Relaxed crystal structures

MoZn3 (I4/mmm), relaxed in r2SCAN:
{"group": "I4/mmm", "cell": {"a": 3.728, "c": 8.249}, "sites": [["Mo", "2a", 0, 0, 0], ["Zn", "2b", 0, 0, 0.5], ["Zn", "4d", 0, 0.5, 0.25]]}

NbZn3 (I4/mmm), relaxed in r2SCAN:
{"group": "I4/mmm", "cell": {"a": 3.928, "c": 7.871}, "sites": [["Nb", "2a", 0, 0, 0], ["Zn", "2b", 0, 0, 0.5], ["Zn", "4d", 0, 0.5, 0.25]]}

MoZn3 (Pm-3m), relaxed in PBEsol:
{"group": "Pm-3m", "cell": {"a": 3.804}, "sites": [["Mo", "1a", 0, 0, 0], ["Zn", "3c", 0, 0.5, 0.5]]}
